Relaxed structures from a DFT study of cyclo[C(CHCH2)CHCHCHCHCH] adsorbed on Mo(111)

They can include metastable forms and reference structures, such as a clean host or a free molecule. Learned potentials proposed many of the starting structures, and made any amorphous part.

A slab (C8H8Mo84), relaxed in rev-vdW-DF2 with the first 42 atoms held:
100
Lattice="11.7814 0 0 -5.8907 10.203 0 0 0 25" pbc="T T F"
Mo 9.257 0.486 6
Mo 1.683 1.943 6
Mo 5.891 3.401 6
Mo -1.683 4.859 6
Mo 2.525 6.316 6
Mo 6.732 7.774 6
Mo -0.841 9.231 6
Mo 6.732 0.972 6.909
Mo -0.841 2.429 6.909
Mo 3.366 3.887 6.909
Mo 7.574 5.344 6.909
Mo 0 6.802 6.909
Mo 4.208 8.26 6.909
Mo -3.366 9.717 6.909
Mo 0 0 7.818
Mo 4.208 1.458 7.818
Mo 8.415 2.915 7.818
Mo 0.842 4.373 7.818
Mo 5.049 5.83 7.818
Mo -2.525 7.288 7.818
Mo 1.683 8.745 7.818
Mo 9.257 0.486 8.727
Mo 1.683 1.943 8.727
Mo 5.891 3.401 8.727
Mo -1.683 4.859 8.727
Mo 2.525 6.316 8.727
Mo 6.732 7.774 8.727
Mo -0.841 9.231 8.727
Mo 6.732 0.972 9.636
Mo -0.841 2.429 9.636
Mo 3.366 3.887 9.636
Mo 7.574 5.344 9.636
Mo 0 6.802 9.636
Mo 4.208 8.26 9.636
Mo -3.366 9.717 9.636
Mo 0 0 10.545
Mo 4.208 1.458 10.545
Mo 8.415 2.915 10.545
Mo 0.842 4.373 10.545
Mo 5.049 5.83 10.545
Mo -2.525 7.288 10.545
Mo 1.683 8.745 10.545
Mo 9.253 0.487 11.459
Mo 1.683 1.945 11.456
Mo 5.889 3.399 11.471
Mo -1.681 4.856 11.468
Mo 2.527 6.319 11.468
Mo 6.731 7.768 11.465
Mo -0.842 9.233 11.469
Mo 6.738 0.96 12.398
Mo -0.846 2.421 12.387
Mo 3.368 3.884 12.38
Mo 7.571 5.333 12.396
Mo 0.006 6.8 12.395
Mo 4.207 8.255 12.39
Mo -3.36 9.712 12.379
Mo 4.219 1.451 13.299
Mo 8.403 2.896 13.295
Mo 0.828 4.367 13.3
Mo 5.04 5.854 13.316
Mo -2.53 7.273 13.3
Mo 1.676 8.767 13.29
Mo 5.888 10.186 13.264
Mo 9.251 0.475 14.17
Mo 1.662 1.935 14.212
Mo 5.894 3.399 14.233
Mo -1.699 4.833 14.243
Mo 6.72 7.788 14.248
Mo -0.829 9.228 14.244
Mo 2.513 6.321 14.253
Mo 3.353 3.872 15.007
Mo 7.563 5.331 15.028
Mo -0.012 6.803 15.02
Mo -3.349 9.712 15.001
Mo -0.837 2.406 15.064
Mo 4.187 8.289 15.127
Mo 6.686 1.004 15.202
Mo 0.865 4.383 15.748
Mo -2.53 7.261 15.742
Mo 0.06 0.036 15.771
Mo 4.126 1.461 15.78
Mo 8.475 2.846 15.823
Mo 5.053 5.784 15.752
Mo 1.71 8.72 15.803
C 5.73 1.403 17.412
C 7.096 1.942 17.493
C 8.252 1.118 17.631
C 9.566 1.715 17.635
C 3.351 8.996 17.577
C 4.667 9.607 17.632
C 2.186 9.868 17.64
C 10.723 0.823 17.683
H 5.009 2.216 17.69
H 7.183 3.019 17.751
H 5.536 0.505 18.017
H 5.479 8.986 18.033
H 9.672 2.682 18.148
H 3.268 8.018 18.062
H -0.151 1.204 18.169
H 1.339 9.518 18.252

A slab (C8H8Mo84), relaxed in rev-vdW-DF2 with the first 42 atoms held:
100
Lattice="11.7814 0 0 -5.8907 10.203 0 0 0 25" pbc="T T F"
Mo 9.257 0.486 6
Mo 1.683 1.943 6
Mo 5.891 3.401 6
Mo -1.683 4.859 6
Mo 2.525 6.316 6
Mo 6.732 7.774 6
Mo -0.841 9.231 6
Mo 6.732 0.972 6.909
Mo -0.841 2.429 6.909
Mo 3.366 3.887 6.909
Mo 7.574 5.344 6.909
Mo 0 6.802 6.909
Mo 4.208 8.26 6.909
Mo -3.366 9.717 6.909
Mo 0 0 7.818
Mo 4.208 1.458 7.818
Mo 8.415 2.915 7.818
Mo 0.842 4.373 7.818
Mo 5.049 5.83 7.818
Mo -2.525 7.288 7.818
Mo 1.683 8.745 7.818
Mo 9.257 0.486 8.727
Mo 1.683 1.943 8.727
Mo 5.891 3.401 8.727
Mo -1.683 4.859 8.727
Mo 2.525 6.316 8.727
Mo 6.732 7.774 8.727
Mo -0.841 9.231 8.727
Mo 6.732 0.972 9.636
Mo -0.841 2.429 9.636
Mo 3.366 3.887 9.636
Mo 7.574 5.344 9.636
Mo 0 6.802 9.636
Mo 4.208 8.26 9.636
Mo -3.366 9.717 9.636
Mo 0 0 10.545
Mo 4.208 1.458 10.545
Mo 8.415 2.915 10.545
Mo 0.842 4.373 10.545
Mo 5.049 5.83 10.545
Mo -2.525 7.288 10.545
Mo 1.683 8.745 10.545
Mo 9.254 0.486 11.455
Mo 1.687 1.936 11.464
Mo 5.89 3.4 11.461
Mo -1.687 4.868 11.473
Mo 2.526 6.314 11.464
Mo 6.736 7.777 11.48
Mo -0.85 9.228 11.473
Mo 6.718 0.967 12.377
Mo -0.845 2.423 12.375
Mo 3.373 3.875 12.383
Mo 7.577 5.353 12.406
Mo -0.004 6.801 12.4
Mo 4.218 8.258 12.394
Mo -3.373 9.7 12.389
Mo 4.179 1.421 13.324
Mo 8.405 2.919 13.284
Mo 0.838 4.381 13.286
Mo 5.054 5.826 13.301
Mo -2.549 7.324 13.339
Mo 1.681 8.744 13.286
Mo -5.879 10.199 13.293
Mo 9.227 0.487 14.233
Mo 1.68 1.953 14.217
Mo 5.878 3.39 14.239
Mo -1.701 4.878 14.23
Mo 2.541 6.317 14.245
Mo -0.87 9.206 14.228
Mo 6.76 7.776 14.276
Mo 6.696 0.969 15.011
Mo -0.853 2.437 14.987
Mo 3.37 3.864 15.019
Mo 7.556 5.323 15.043
Mo 0.035 6.796 15.024
Mo 4.22 8.264 15.015
Mo -3.41 9.779 15.227
Mo 8.4 2.871 15.73
Mo 0.861 4.352 15.718
Mo 5.031 5.79 15.741
Mo 1.733 8.774 15.728
Mo 11.72 0.065 15.779
Mo 4.266 1.5 15.81
Mo -2.458 7.2 16.005
C 1.52 0.365 17.389
C -2.94 10.174 17.392
H 1.381 1.447 17.525
H -0.488 9.006 17.649
C -2.649 8.774 17.729
C -1.305 8.289 17.768
H 3.674 0.691 17.857
C -1.021 6.909 17.906
C -3.694 7.802 17.902
H 7.044 8.108 17.87
C -2.072 5.966 18.008
C -3.41 6.426 18.045
H 0.02 6.578 17.951
H -1.849 4.901 18.064
H -4.986 10.011 18.13
H 7.552 5.717 18.174

A slab (C8H8Mo84), relaxed in rev-vdW-DF2 with the first 42 atoms held:
100
Lattice="11.7814 0 0 -5.8907 10.203 0 0 0 25" pbc="T T F"
Mo 9.257 0.486 6
Mo 1.683 1.943 6
Mo 5.891 3.401 6
Mo -1.683 4.859 6
Mo 2.525 6.316 6
Mo 6.732 7.774 6
Mo -0.841 9.231 6
Mo 6.732 0.972 6.909
Mo -0.841 2.429 6.909
Mo 3.366 3.887 6.909
Mo 7.574 5.344 6.909
Mo 0 6.802 6.909
Mo 4.208 8.26 6.909
Mo -3.366 9.717 6.909
Mo 0 0 7.818
Mo 4.208 1.458 7.818
Mo 8.415 2.915 7.818
Mo 0.842 4.373 7.818
Mo 5.049 5.83 7.818
Mo -2.525 7.288 7.818
Mo 1.683 8.745 7.818
Mo 9.257 0.486 8.727
Mo 1.683 1.943 8.727
Mo 5.891 3.401 8.727
Mo -1.683 4.859 8.727
Mo 2.525 6.316 8.727
Mo 6.732 7.774 8.727
Mo -0.841 9.231 8.727
Mo 6.732 0.972 9.636
Mo -0.841 2.429 9.636
Mo 3.366 3.887 9.636
Mo 7.574 5.344 9.636
Mo 0 6.802 9.636
Mo 4.208 8.26 9.636
Mo -3.366 9.717 9.636
Mo 0 0 10.545
Mo 4.208 1.458 10.545
Mo 8.415 2.915 10.545
Mo 0.842 4.373 10.545
Mo 5.049 5.83 10.545
Mo -2.525 7.288 10.545
Mo 1.683 8.745 10.545
Mo 9.248 0.488 11.468
Mo 1.677 1.95 11.458
Mo 5.892 3.4 11.47
Mo -1.684 4.854 11.469
Mo 2.53 6.317 11.468
Mo 6.736 7.768 11.461
Mo -0.845 9.231 11.467
Mo 6.725 0.971 12.4
Mo -0.849 2.42 12.394
Mo 3.363 3.874 12.376
Mo 7.571 5.333 12.387
Mo -0.003 6.793 12.391
Mo 4.216 8.254 12.386
Mo -3.365 9.722 12.366
Mo 4.184 1.476 13.293
Mo 8.431 2.901 13.32
Mo 0.847 4.37 13.28
Mo 5.029 5.814 13.304
Mo -2.524 7.292 13.297
Mo 1.683 8.748 13.306
Mo 5.882 10.199 13.264
Mo 9.272 0.465 14.242
Mo 1.653 1.95 14.154
Mo 5.871 3.364 14.246
Mo 2.518 6.313 14.224
Mo 6.737 7.781 14.222
Mo -0.84 9.252 14.25
Mo -1.676 4.846 14.254
Mo 6.716 0.968 15.04
Mo 7.555 5.336 15.008
Mo -0.011 6.802 15.02
Mo 4.238 8.26 15.037
Mo -3.378 9.714 15.036
Mo -0.82 2.388 15.131
Mo 3.375 3.923 15.172
Mo -2.53 7.254 15.742
Mo 1.677 8.733 15.742
Mo 4.087 1.411 15.811
Mo 8.367 2.918 15.755
Mo 0.817 4.351 15.789
Mo 5.099 5.874 15.787
Mo -5.836 10.171 15.84
C 3.921 4.53 17.361
C 2.472 4.296 17.465
C -0.25 1.625 17.628
C 2.69 1.796 17.589
C 0.416 2.938 17.565
C 1.863 3.009 17.593
C 1.983 0.521 17.738
H 1.86 5.183 17.732
H 4.149 5.564 17.739
C 0.569 0.473 17.919
H 4.571 3.814 17.881
H 10.515 1.612 18.029
H -0.123 3.768 18.05
H -3.34 9.872 18.117
H 3.568 1.888 18.261
H 6.015 9.798 18.406

A slab (C8H8Mo84), relaxed in rev-vdW-DF2 with the first 42 atoms held:
100
Lattice="11.7814 0 0 -5.8907 10.203 0 0 0 25" pbc="T T F"
Mo 9.257 0.486 6
Mo 1.683 1.943 6
Mo 5.891 3.401 6
Mo -1.683 4.859 6
Mo 2.525 6.316 6
Mo 6.732 7.774 6
Mo -0.841 9.231 6
Mo 6.732 0.972 6.909
Mo -0.841 2.429 6.909
Mo 3.366 3.887 6.909
Mo 7.574 5.344 6.909
Mo 0 6.802 6.909
Mo 4.208 8.26 6.909
Mo -3.366 9.717 6.909
Mo 0 0 7.818
Mo 4.208 1.458 7.818
Mo 8.415 2.915 7.818
Mo 0.842 4.373 7.818
Mo 5.049 5.83 7.818
Mo -2.525 7.288 7.818
Mo 1.683 8.745 7.818
Mo 9.257 0.486 8.727
Mo 1.683 1.943 8.727
Mo 5.891 3.401 8.727
Mo -1.683 4.859 8.727
Mo 2.525 6.316 8.727
Mo 6.732 7.774 8.727
Mo -0.841 9.231 8.727
Mo 6.732 0.972 9.636
Mo -0.841 2.429 9.636
Mo 3.366 3.887 9.636
Mo 7.574 5.344 9.636
Mo 0 6.802 9.636
Mo 4.208 8.26 9.636
Mo -3.366 9.717 9.636
Mo 0 0 10.545
Mo 4.208 1.458 10.545
Mo 8.415 2.915 10.545
Mo 0.842 4.373 10.545
Mo 5.049 5.83 10.545
Mo -2.525 7.288 10.545
Mo 1.683 8.745 10.545
Mo 9.26 0.487 11.467
Mo 1.693 1.937 11.46
Mo 5.886 3.405 11.474
Mo -1.695 4.862 11.451
Mo 2.536 6.321 11.465
Mo 6.731 7.769 11.474
Mo -0.842 9.231 11.466
Mo 6.726 0.97 12.398
Mo -0.838 2.429 12.382
Mo 3.369 3.886 12.369
Mo 7.565 5.343 12.404
Mo 0.005 6.792 12.386
Mo 4.207 8.248 12.411
Mo -3.365 9.709 12.392
Mo 0.856 4.363 13.219
Mo 4.196 1.478 13.3
Mo 8.416 2.922 13.297
Mo 5.035 5.807 13.318
Mo -2.524 7.283 13.293
Mo 1.676 8.741 13.291
Mo 5.874 10.198 13.293
Mo 1.655 1.948 14.225
Mo -1.643 4.854 14.232
Mo 2.53 6.28 14.235
Mo 9.24 0.496 14.26
Mo 5.869 3.434 14.251
Mo 6.709 7.743 14.256
Mo -0.851 9.234 14.285
Mo 6.721 0.997 15.019
Mo -0.818 2.46 15.024
Mo 7.595 5.343 15.035
Mo 0.018 6.744 15.022
Mo 4.188 8.266 15.034
Mo -3.4 9.711 15.009
Mo 3.304 3.886 15.107
Mo -0.007 0.015 15.727
Mo 4.209 1.378 15.74
Mo 8.44 2.915 15.732
Mo -2.494 7.296 15.732
Mo 1.627 8.763 15.719
Mo 0.825 4.337 15.904
Mo 5.047 5.828 16.005
C 2.635 3.854 17.484
H 2.929 2.803 17.657
C 3.744 4.796 17.703
H 2.537 6.613 17.681
H 5.286 3.249 17.785
C 5.09 4.323 17.838
C 3.547 6.211 17.789
C 1.276 4.165 17.989
C 6.177 5.208 18.009
C 4.634 7.101 17.974
H 7.188 4.811 18.119
C 5.956 6.609 18.052
H 4.44 8.173 18.059
H 6.796 7.298 18.151
H 0.737 3.317 18.427
H 1.162 5.089 18.569

A slab (C8H8Mo84), relaxed in rev-vdW-DF2 with the first 42 atoms held:
100
Lattice="11.7814 0 0 -5.8907 10.203 0 0 0 25" pbc="T T F"
Mo 9.257 0.486 6
Mo 1.683 1.943 6
Mo 5.891 3.401 6
Mo -1.683 4.859 6
Mo 2.525 6.316 6
Mo 6.732 7.774 6
Mo -0.841 9.231 6
Mo 6.732 0.972 6.909
Mo -0.841 2.429 6.909
Mo 3.366 3.887 6.909
Mo 7.574 5.344 6.909
Mo 0 6.802 6.909
Mo 4.208 8.26 6.909
Mo -3.366 9.717 6.909
Mo 0 0 7.818
Mo 4.208 1.458 7.818
Mo 8.415 2.915 7.818
Mo 0.842 4.373 7.818
Mo 5.049 5.83 7.818
Mo -2.525 7.288 7.818
Mo 1.683 8.745 7.818
Mo 9.257 0.486 8.727
Mo 1.683 1.943 8.727
Mo 5.891 3.401 8.727
Mo -1.683 4.859 8.727
Mo 2.525 6.316 8.727
Mo 6.732 7.774 8.727
Mo -0.841 9.231 8.727
Mo 6.732 0.972 9.636
Mo -0.841 2.429 9.636
Mo 3.366 3.887 9.636
Mo 7.574 5.344 9.636
Mo 0 6.802 9.636
Mo 4.208 8.26 9.636
Mo -3.366 9.717 9.636
Mo 0 0 10.545
Mo 4.208 1.458 10.545
Mo 8.415 2.915 10.545
Mo 0.842 4.373 10.545
Mo 5.049 5.83 10.545
Mo -2.525 7.288 10.545
Mo 1.683 8.745 10.545
Mo 9.252 0.483 11.464
Mo 1.684 1.944 11.464
Mo 5.894 3.4 11.468
Mo -1.683 4.853 11.467
Mo 2.524 6.322 11.466
Mo 6.724 7.776 11.464
Mo -0.841 9.229 11.471
Mo 6.739 0.966 12.387
Mo -0.845 2.421 12.381
Mo 3.371 3.892 12.393
Mo 7.569 5.346 12.363
Mo -0.005 6.802 12.394
Mo 4.196 8.245 12.366
Mo -3.369 9.714 12.396
Mo 4.205 1.448 13.296
Mo 8.406 2.94 13.312
Mo 0.844 4.369 13.296
Mo 5.058 5.841 13.286
Mo -2.556 7.251 13.274
Mo 1.695 8.734 13.315
Mo 5.874 10.199 13.3
Mo 9.265 0.472 14.235
Mo 1.684 1.95 14.245
Mo 5.887 3.396 14.24
Mo -1.681 4.883 14.212
Mo 6.72 7.781 14.179
Mo 2.547 6.325 14.264
Mo -0.871 9.191 14.268
Mo 6.746 0.971 15.016
Mo -0.858 2.431 15.017
Mo 3.38 3.889 15.02
Mo 0.001 6.782 15.027
Mo -3.398 9.727 15.027
Mo 4.237 8.301 15.135
Mo 7.578 5.298 15.155
Mo 4.203 1.45 15.735
Mo 0.858 4.356 15.738
Mo -0.022 0.073 15.79
Mo 8.44 2.831 15.796
Mo 5.077 5.836 15.801
Mo 1.609 8.763 15.759
Mo -2.534 7.359 15.861
C 8.025 4.777 17.345
C 6.674 5.365 17.438
C 4.803 8.741 17.359
C 6.497 6.797 17.609
C 5.156 7.313 17.557
C -2.643 5.632 17.742
C -4.091 7.627 17.712
H 8.083 3.732 17.759
H 5.879 4.682 17.787
H 5.571 9.439 17.8
H -1.678 5.169 17.948
H 3.862 9.024 17.858
H 4.388 6.686 18.043
H -4.229 8.657 18.046
C -2.855 6.983 18.056
H -2.049 7.563 18.519
